Relaxed structures from a DFT study of In on Rh's site at the 1/2⟨110⟩ 60° dislocation in Rh (Fm-3m)

They can include metastable forms and reference structures, such as a clean host or a free molecule. Learned potentials proposed many of the starting structures, and made any amorphous part.

The defect in the dipole's cell (InRh629), relaxed in PBEsol with the first 426 atoms held:
630
Lattice="40.6923 0 -0.6684 1.2043 26.2167 0.6924 0 0 8.0214" pbc="T T T"
Rh 39.639 9.877 -0.299
Rh 22.783 5.244 -0.15
Rh 38.204 7.618 -0.202
Rh 35.098 9.699 -0.171
Rh 36.579 11.949 -0.233
Rh 35.337 3.162 -0.056
Rh 27.461 5.187 -0.125
Rh 32.133 5.243 -0.098
Rh 36.815 5.379 -0.078
Rh 24.398 7.395 -0.107
Rh 29.011 7.377 -0.102
Rh 19.806 7.525 -0.113
Rh 33.62 7.463 -0.122
Rh 25.966 9.565 -0.075
Rh 30.534 9.587 -0.102
Rh 21.406 9.667 -0.066
Rh 38.6 1.124 0.007
Rh 40.088 3.338 0.003
Rh 2.021 7.829 0.24
Rh 0.868 5.543 0.703
Rh 38.303 25.131 0.701
Rh 2.701 1.299 0.774
Rh 40.088 20.876 0.786
Rh 41.566 23.092 0.764
Rh 7.524 1.367 0.937
Rh 4.237 3.482 0.891
Rh 40.325 14.306 0.942
Rh 38.699 18.637 0.91
Rh 17.13 1.117 1.041
Rh 12.33 1.321 1.006
Rh 9.119 3.534 1.036
Rh 40.47 7.722 1.049
Rh 38.845 12.043 1.031
Rh 18.78 3.206 1.115
Rh 13.991 3.427 1.091
Rh 5.761 5.64 1.101
Rh 37.373 9.78 1.11
Rh 25.124 5.201 1.198
Rh 29.797 5.202 1.227
Rh 20.435 5.313 1.179
Rh 34.471 5.305 1.249
Rh 15.682 5.508 1.171
Rh 10.679 5.668 1.161
Rh 22.096 7.448 1.227
Rh 26.704 7.371 1.234
Rh 31.317 7.41 1.23
Rh 35.918 7.533 1.186
Rh 17.535 7.624 1.223
Rh 13.092 7.872 1.235
Rh 32.817 9.634 1.207
Rh 34.31 11.87 1.167
Rh 36.211 1.033 1.312
Rh 32.972 3.09 1.255
Rh 37.709 3.246 1.306
Rh 39.172 5.462 1.281
Rh 8.712 7.89 1.279
Rh 23.683 9.601 1.267
Rh 28.251 9.561 1.252
Rh 19.139 9.757 1.275
Rh 14.644 9.988 1.295
Rh 10.167 10.113 1.344
Rh 20.701 11.896 1.32
Rh 16.198 12.118 1.341
Rh 4.257 7.856 1.431
Rh 5.706 10.07 1.444
Rh 7.198 12.293 1.428
Rh 11.697 12.292 1.371
Rh 17.765 14.255 1.383
Rh 13.247 14.443 1.402
Rh 8.709 14.504 1.432
Rh 14.805 16.59 1.442
Rh 2.382 25.305 1.436
Rh 2.685 12.212 1.54
Rh 4.172 14.444 1.496
Rh 1.112 16.556 1.548
Rh 5.676 16.668 1.478
Rh 10.244 16.691 1.451
Rh 16.405 18.732 1.489
Rh 2.59 18.792 1.498
Rh 7.199 18.879 1.478
Rh 11.812 18.861 1.483
Rh 4.077 21.012 1.474
Rh 13.427 21.012 1.526
Rh 8.749 21.069 1.501
Rh 5.6 23.218 1.488
Rh 7.151 25.407 1.544
Rh 1.209 9.975 1.613
Rh 15.054 23.141 1.586
Rh 10.326 23.24 1.551
Rh 11.919 25.398 1.622
Rh 16.687 25.248 1.658
Rh 0.304 1.219 2.051
Rh 1.797 3.434 2.077
Rh 39.194 23.009 2.075
Rh 40.692 25.222 2.07
Rh 5.11 1.342 2.204
Rh 40.986 18.722 2.196
Rh 9.931 1.367 2.315
Rh 6.673 3.512 2.323
Rh 3.327 5.594 2.303
Rh 41.111 12.137 2.288
Rh 39.531 16.474 2.272
Rh 14.732 1.227 2.363
Rh 16.392 3.313 2.441
Rh 11.568 3.517 2.406
Rh 39.639 9.877 2.374
Rh 36.579 11.949 2.441
Rh 38.059 14.212 2.351
Rh 22.783 5.244 2.524
Rh 27.461 5.187 2.549
Rh 18.073 5.403 2.511
Rh 13.223 5.612 2.504
Rh 8.193 5.663 2.482
Rh 38.204 7.618 2.472
Rh 35.098 9.699 2.502
Rh 35.337 3.162 2.617
Rh 32.133 5.243 2.576
Rh 36.815 5.379 2.596
Rh 24.398 7.395 2.567
Rh 29.011 7.377 2.572
Rh 19.806 7.525 2.561
Rh 33.62 7.463 2.552
Rh 15.296 7.746 2.563
Rh 10.905 7.923 2.589
Rh 25.966 9.565 2.599
Rh 30.534 9.587 2.572
Rh 21.406 9.667 2.608
Rh 16.886 9.868 2.619
Rh 38.6 1.124 2.681
Rh 40.088 3.338 2.677
Rh 6.492 7.859 2.666
Rh 7.936 10.096 2.723
Rh 12.404 10.082 2.652
Rh 18.446 12.002 2.666
Rh 13.949 12.223 2.691
Rh 9.446 12.31 2.731
Rh 15.511 14.36 2.73
Rh 4.946 12.263 2.812
Rh 6.442 14.485 2.795
Rh 10.978 14.492 2.751
Rh 17.072 16.499 2.775
Rh 3.393 16.621 2.843
Rh 7.96 16.694 2.798
Rh 12.528 16.655 2.783
Rh 4.893 18.845 2.82
Rh 14.114 18.809 2.823
Rh 9.506 18.885 2.816
Rh 1.739 20.95 2.801
Rh 6.413 21.054 2.822
Rh 3.238 23.165 2.794
Rh 4.764 25.371 2.82
Rh 2.021 7.829 2.913
Rh 3.464 10.04 2.855
Rh 1.901 14.385 2.884
Rh 15.775 20.943 2.871
Rh 11.086 21.055 2.852
Rh 17.43 23.051 2.935
Rh 7.963 23.243 2.859
Rh 12.687 23.206 2.908
Rh 9.538 25.418 2.928
Rh 14.3 25.339 2.979
Rh 2.701 1.299 3.447
Rh 0.868 5.543 3.376
Rh 41.566 23.092 3.438
Rh 38.303 25.131 3.375
Rh 40.088 20.876 3.459
Rh 7.524 1.367 3.611
Rh 4.237 3.482 3.565
Rh 40.325 14.306 3.616
Rh 38.699 18.637 3.584
Rh 17.13 1.117 3.714
Rh 12.33 1.321 3.679
Rh 9.119 3.534 3.71
Rh 40.47 7.722 3.722
Rh 38.845 12.043 3.705
Rh 18.78 3.206 3.788
Rh 13.991 3.427 3.765
Rh 15.682 5.508 3.845
Rh 5.761 5.64 3.775
Rh 10.679 5.668 3.835
Rh 37.373 9.78 3.784
Rh 34.31 11.87 3.84
Rh 32.972 3.09 3.929
Rh 25.124 5.201 3.871
Rh 29.797 5.202 3.901
Rh 20.435 5.313 3.852
Rh 34.471 5.305 3.923
Rh 22.096 7.448 3.901
Rh 26.704 7.371 3.908
Rh 31.317 7.41 3.904
Rh 35.918 7.533 3.86
Rh 17.535 7.624 3.897
Rh 13.092 7.872 3.909
Rh 23.683 9.601 3.941
Rh 28.251 9.561 3.926
Rh 32.817 9.634 3.881
Rh 19.139 9.757 3.949
Rh 36.211 1.033 3.985
Rh 37.709 3.246 3.98
Rh 39.172 5.462 3.955
Rh 8.712 7.89 3.953
Rh 14.644 9.988 3.969
Rh 10.167 10.113 4.018
Rh 20.7 11.896 3.994
Rh 16.198 12.118 4.015
Rh 11.697 12.292 4.044
Rh 4.257 7.856 4.105
Rh 5.706 10.07 4.117
Rh 7.198 12.293 4.102
Rh 17.765 14.255 4.057
Rh 13.247 14.443 4.076
Rh 8.709 14.504 4.106
Rh 14.805 16.59 4.116
Rh 10.244 16.691 4.125
Rh 4.077 21.012 4.148
Rh 2.382 25.305 4.11
Rh 2.685 12.212 4.213
Rh 4.172 14.444 4.17
Rh 1.112 16.556 4.222
Rh 5.676 16.668 4.152
Rh 16.405 18.732 4.162
Rh 2.59 18.792 4.172
Rh 7.199 18.879 4.152
Rh 11.812 18.861 4.156
Rh 13.427 21.012 4.2
Rh 8.749 21.069 4.175
Rh 5.6 23.218 4.161
Rh 10.326 23.24 4.225
Rh 7.151 25.407 4.217
Rh 1.209 9.975 4.286
Rh 15.054 23.141 4.26
Rh 16.687 25.248 4.332
Rh 11.919 25.398 4.295
Rh 0.304 1.219 4.725
Rh 39.194 23.009 4.749
Rh 40.692 25.222 4.744
Rh 1.797 3.434 4.751
Rh 5.11 1.342 4.877
Rh 39.531 16.474 4.946
Rh 40.986 18.722 4.87
Rh 14.732 1.227 5.036
Rh 9.931 1.367 4.989
Rh 6.672 3.512 4.996
Rh 3.327 5.594 4.977
Rh 39.639 9.877 5.048
Rh 41.111 12.137 4.962
Rh 38.059 14.212 5.025
Rh 16.392 3.313 5.115
Rh 11.568 3.517 5.079
Rh 38.204 7.618 5.146
Rh 36.579 11.949 5.114
Rh 22.783 5.244 5.198
Rh 27.461 5.187 5.223
Rh 32.133 5.243 5.25
Rh 18.073 5.403 5.184
Rh 13.223 5.612 5.177
Rh 8.193 5.663 5.156
Rh 24.398 7.395 5.241
Rh 29.011 7.377 5.246
Rh 19.806 7.525 5.234
Rh 33.62 7.463 5.226
Rh 15.296 7.746 5.237
Rh 30.534 9.587 5.246
Rh 35.098 9.699 5.176
Rh 35.337 3.162 5.291
Rh 40.088 3.338 5.35
Rh 36.815 5.379 5.27
Rh 6.492 7.859 5.34
Rh 10.905 7.923 5.263
Rh 25.966 9.565 5.272
Rh 21.406 9.667 5.282
Rh 16.886 9.868 5.293
Rh 12.404 10.082 5.325
Rh 18.446 12.002 5.34
Rh 38.6 1.124 5.354
Rh 7.936 10.096 5.397
Rh 13.949 12.223 5.365
Rh 9.446 12.31 5.404
Rh 15.511 14.36 5.403
Rh 10.978 14.492 5.425
Rh 17.072 16.499 5.448
Rh 3.464 10.04 5.529
Rh 4.946 12.263 5.486
Rh 6.442 14.485 5.469
Rh 3.393 16.621 5.517
Rh 7.96 16.694 5.472
Rh 12.528 16.655 5.456
Rh 4.893 18.845 5.494
Rh 14.114 18.809 5.497
Rh 9.506 18.885 5.49
Rh 1.739 20.95 5.475
Rh 15.775 20.943 5.544
Rh 6.413 21.054 5.496
Rh 11.086 21.055 5.526
Rh 3.238 23.165 5.468
Rh 7.963 23.243 5.533
Rh 4.764 25.371 5.494
Rh 2.021 7.829 5.587
Rh 1.901 14.385 5.557
Rh 17.43 23.051 5.608
Rh 12.687 23.206 5.582
Rh 9.538 25.418 5.602
Rh 14.3 25.339 5.653
Rh 0.868 5.543 6.05
Rh 38.303 25.131 6.049
Rh 2.701 1.299 6.121
Rh 40.088 20.876 6.133
Rh 41.566 23.092 6.112
Rh 4.237 3.482 6.239
Rh 7.524 1.367 6.284
Rh 40.325 14.306 6.29
Rh 38.699 18.637 6.258
Rh 17.13 1.117 6.388
Rh 12.33 1.321 6.353
Rh 13.991 3.427 6.438
Rh 9.119 3.534 6.383
Rh 5.761 5.64 6.449
Rh 40.47 7.722 6.396
Rh 38.845 12.043 6.378
Rh 18.78 3.206 6.462
Rh 25.124 5.201 6.545
Rh 20.435 5.313 6.526
Rh 15.682 5.508 6.518
Rh 10.679 5.668 6.509
Rh 35.918 7.533 6.533
Rh 37.373 9.78 6.457
Rh 34.31 11.87 6.514
Rh 32.972 3.09 6.603
Rh 29.797 5.202 6.575
Rh 34.471 5.305 6.596
Rh 39.172 5.462 6.629
Rh 22.096 7.448 6.574
Rh 26.704 7.371 6.581
Rh 31.317 7.41 6.577
Rh 17.535 7.624 6.571
Rh 8.712 7.89 6.627
Rh 13.092 7.872 6.583
Rh 23.683 9.601 6.614
Rh 28.251 9.561 6.599
Rh 32.817 9.634 6.554
Rh 19.139 9.757 6.622
Rh 14.644 9.988 6.643
Rh 36.211 1.033 6.659
Rh 37.709 3.246 6.654
Rh 10.167 10.113 6.691
Rh 20.701 11.896 6.667
Rh 16.198 12.118 6.689
Rh 11.697 12.292 6.718
Rh 17.765 14.255 6.731
Rh 4.257 7.856 6.778
Rh 5.706 10.071 6.791
Rh 7.198 12.293 6.775
Rh 4.172 14.444 6.843
Rh 13.247 14.443 6.75
Rh 8.709 14.504 6.78
Rh 14.805 16.59 6.79
Rh 5.676 16.668 6.826
Rh 10.244 16.691 6.799
Rh 16.405 18.732 6.836
Rh 2.59 18.792 6.846
Rh 7.199 18.879 6.826
Rh 11.812 18.861 6.83
Rh 4.077 21.012 6.821
Rh 8.749 21.069 6.848
Rh 5.6 23.218 6.835
Rh 2.382 25.305 6.784
Rh 2.685 12.212 6.887
Rh 1.112 16.556 6.895
Rh 13.427 21.012 6.874
Rh 15.054 23.141 6.934
Rh 10.326 23.24 6.898
Rh 7.151 25.407 6.891
Rh 1.209 9.975 6.96
Rh 16.687 25.248 7.006
Rh 11.919 25.398 6.969
Rh 0.304 1.219 7.398
Rh 1.797 3.434 7.424
Rh 39.194 23.009 7.422
Rh 40.692 25.222 7.417
Rh 40.986 18.722 7.544
Rh 5.11 1.342 7.551
Rh 41.111 12.137 7.635
Rh 39.531 16.474 7.62
Rh 14.732 1.227 7.71
Rh 9.931 1.367 7.662
Rh 6.672 3.512 7.67
Rh 3.327 5.594 7.651
Rh 38.059 14.212 7.698
Rh 16.392 3.313 7.788
Rh 11.568 3.517 7.753
Rh 8.193 5.663 7.829
Rh 18.073 5.403 7.858
Rh 13.223 5.612 7.851
Rh 15.296 7.746 7.911
Rh 10.905 7.924 7.936
Rh 6.492 7.859 8.014
Rh 16.886 9.868 7.967
Rh 12.404 10.082 7.999
Rh 18.446 12.002 8.014
Rh 13.949 12.223 8.038
Rh 7.936 10.096 8.07
Rh 9.446 12.31 8.078
Rh 15.511 14.36 8.078
Rh 6.442 14.485 8.143
Rh 10.978 14.492 8.1
Rh 17.072 16.499 8.123
Rh 7.96 16.694 8.146
Rh 12.528 16.655 8.131
Rh 1.739 20.95 8.149
Rh 3.238 23.165 8.142
Rh 3.464 10.04 8.202
Rh 4.946 12.263 8.16
Rh 1.901 14.385 8.232
Rh 3.393 16.621 8.191
Rh 4.893 18.845 8.168
Rh 14.114 18.809 8.171
Rh 9.506 18.885 8.164
Rh 15.775 20.943 8.219
Rh 6.413 21.054 8.171
Rh 11.086 21.055 8.2
Rh 7.963 23.243 8.207
Rh 4.764 25.371 8.168
Rh 17.43 23.051 8.283
Rh 12.687 23.206 8.256
Rh 14.3 25.339 8.327
Rh 9.538 25.418 8.276
Rh 19.518 1.016 -0.283
Rh 29.052 0.843 -0.162
Rh 24.284 0.864 -0.245
Rh 25.885 3.015 -0.173
Rh 21.155 3.12 -0.211
Rh 33.53 14.039 -0.165
Rh 33.828 0.952 -0.059
Rh 30.609 3.036 -0.111
Rh 27.503 11.743 -0.057
Rh 32.041 11.807 -0.12
Rh 29.02 13.942 -0.055
Rh 22.963 11.813 -0.027
Rh 24.514 13.958 0.005
Rh 26.05 16.111 0.031
Rh 27.522 18.286 0.11
Rh 23.151 18.402 0.138
Rh 25.35 20.573 0.221
Rh 30.512 20.612 0.312
Rh 22.196 22.847 0.282
Rh 27.02 22.738 0.367
Rh 23.864 24.947 0.37
Rh 28.672 24.876 0.444
Rh 31.984 22.777 0.508
Rh 33.513 24.961 0.609
Rh 35.35 20.715 0.677
Rh 36.816 22.919 0.707
Rh 37.266 16.378 1.007
Rh 26.67 0.834 1.125
Rh 21.902 0.929 1.069
Rh 23.522 3.053 1.143
Rh 35.795 14.116 1.093
Rh 34.196 18.426 1.128
Rh 31.442 0.883 1.233
Rh 28.246 3.01 1.192
Rh 31.271 13.982 1.238
Rh 32.755 16.209 1.191
Rh 25.232 11.759 1.298
Rh 29.773 11.761 1.254
Rh 26.768 13.925 1.318
Rh 28.291 16.112 1.327
Rh 22.263 14.038 1.359
Rh 23.814 16.175 1.397
Rh 19.33 16.392 1.43
Rh 29.731 18.388 1.371
Rh 25.335 18.311 1.458
Rh 20.932 18.521 1.483
Rh 18.122 20.853 1.54
Rh 28.001 20.576 1.586
Rh 22.899 20.655 1.554
Rh 24.602 22.744 1.645
Rh 19.803 22.951 1.608
Rh 29.524 22.729 1.732
Rh 26.258 24.897 1.743
Rh 21.465 25.042 1.685
Rh 32.909 20.664 1.779
Rh 31.095 24.906 1.858
Rh 34.417 22.829 1.977
Rh 35.907 25.038 2.001
Rh 37.733 20.793 2.102
Rh 36.437 18.534 2.331
Rh 24.288 0.857 2.428
Rh 19.518 1.017 2.391
Rh 35.008 16.278 2.433
Rh 29.055 0.842 2.511
Rh 25.884 3.016 2.5
Rh 21.155 3.119 2.463
Rh 33.531 14.038 2.508
Rh 33.826 0.95 2.615
Rh 30.608 3.036 2.563
Rh 27.503 11.742 2.617
Rh 22.962 11.814 2.647
Rh 32.042 11.806 2.553
Rh 29.02 13.947 2.622
Rh 30.517 16.176 2.603
Rh 31.964 18.39 2.606
Rh 24.514 13.961 2.679
Rh 20.015 14.143 2.709
Rh 26.054 16.121 2.704
Rh 21.575 16.277 2.755
Rh 27.526 18.327 2.755
Rh 23.144 18.396 2.811
Rh 18.684 18.633 2.826
Rh 25.486 20.583 2.885
Rh 20.501 20.756 2.879
Rh 30.45 20.607 2.958
Rh 27.071 22.704 3.017
Rh 22.194 22.85 2.955
Rh 23.857 24.952 3.04
Rh 19.074 25.145 3.009
Rh 28.677 24.878 3.12
Rh 31.973 22.765 3.18
Rh 35.339 20.715 3.346
Rh 33.505 24.956 3.282
Rh 36.818 22.918 3.38
Rh 21.902 0.928 3.744
Rh 37.266 16.377 3.681
Rh 26.672 0.835 3.8
Rh 23.522 3.054 3.814
Rh 35.795 14.117 3.767
Rh 34.198 18.422 3.8
Rh 31.44 0.882 3.905
Rh 28.246 3.011 3.866
Rh 29.772 11.762 3.927
Rh 31.271 13.985 3.91
Rh 32.756 16.208 3.862
Rh 25.232 11.76 3.971
Rh 26.767 13.927 3.992
Rh 22.263 14.038 4.033
Rh 28.289 16.124 3.993
Rh 23.814 16.175 4.071
Rh 19.331 16.393 4.104
Rh 25.334 18.316 4.125
Rh 29.731 18.386 4.053
Rh 20.932 18.521 4.16
Rh 27.992 20.558 4.215
Rh 22.899 20.657 4.208
Rh 18.124 20.852 4.212
Rh 24.604 22.754 4.303
Rh 19.804 22.951 4.281
Rh 29.51 22.72 4.423
Rh 26.254 24.906 4.399
Rh 21.465 25.042 4.359
Rh 32.925 20.66 4.453
Rh 31.089 24.902 4.532
Rh 34.424 22.83 4.653
Rh 35.908 25.039 4.674
Rh 37.733 20.793 4.774
Rh 36.436 18.533 5.005
Rh 24.284 0.867 5.103
Rh 19.518 1.016 5.065
Rh 21.155 3.12 5.137
Rh 35.008 16.278 5.108
Rh 29.05 0.842 5.184
Rh 25.885 3.015 5.174
Rh 30.608 3.036 5.237
Rh 32.041 11.807 5.227
Rh 33.531 14.039 5.182
Rh 33.828 0.952 5.288
Rh 27.503 11.743 5.291
Rh 22.962 11.813 5.32
Rh 29.019 13.943 5.295
Rh 30.515 16.167 5.276
Rh 31.968 18.38 5.273
Rh 24.513 13.958 5.352
Rh 20.016 14.144 5.383
Rh 26.05 16.116 5.377
Rh 21.576 16.28 5.429
Rh 27.521 18.285 5.406
Rh 23.151 18.405 5.486
Rh 18.683 18.633 5.499
Rh 25.324 20.574 5.544
Rh 30.501 20.599 5.614
Rh 20.495 20.756 5.553
Rh 22.196 22.847 5.629
Rh 27.01 22.748 5.665
Rh 23.863 24.949 5.714
Rh 19.073 25.145 5.682
Rh 31.984 22.771 5.849
Rh 28.667 24.871 5.794
Rh 35.351 20.713 6.025
Rh 33.514 24.959 5.953
Rh 36.816 22.918 6.054
Rh 21.904 0.925 6.417
Rh 35.795 14.116 6.441
Rh 37.266 16.377 6.354
Rh 26.666 0.831 6.473
Rh 28.246 3.009 6.54
Rh 23.523 3.052 6.49
Rh 32.755 16.206 6.538
Rh 34.194 18.426 6.476
Rh 31.44 0.882 6.579
Rh 25.232 11.76 6.645
Rh 29.772 11.762 6.601
Rh 31.271 13.982 6.584
Rh 26.768 13.93 6.666
Rh 22.264 14.04 6.706
Rh 28.288 16.138 6.673
Rh 23.815 16.178 6.745
Rh 29.755 18.363 6.716
Rh 19.331 16.393 6.778
Rh 25.351 18.314 6.803
Rh 20.934 18.523 6.832
In 27.949 20.583 6.905
Rh 22.911 20.662 6.894
Rh 18.127 20.853 6.887
Rh 24.614 22.753 6.985
Rh 19.807 22.952 6.955
Rh 21.466 25.042 7.033
Rh 32.898 20.659 7.122
Rh 29.583 22.765 7.096
Rh 26.263 24.891 7.083
Rh 31.119 24.924 7.207
Rh 34.415 22.825 7.325
Rh 35.907 25.038 7.348
Rh 37.733 20.794 7.449
Rh 36.435 18.534 7.679
Rh 35.008 16.279 7.781
Rh 30.515 16.165 7.954
Rh 31.965 18.385 7.956
Rh 20.016 14.143 8.057
Rh 21.576 16.279 8.102
Rh 18.683 18.633 8.173
Rh 20.494 20.755 8.226
Rh 19.073 25.145 8.356
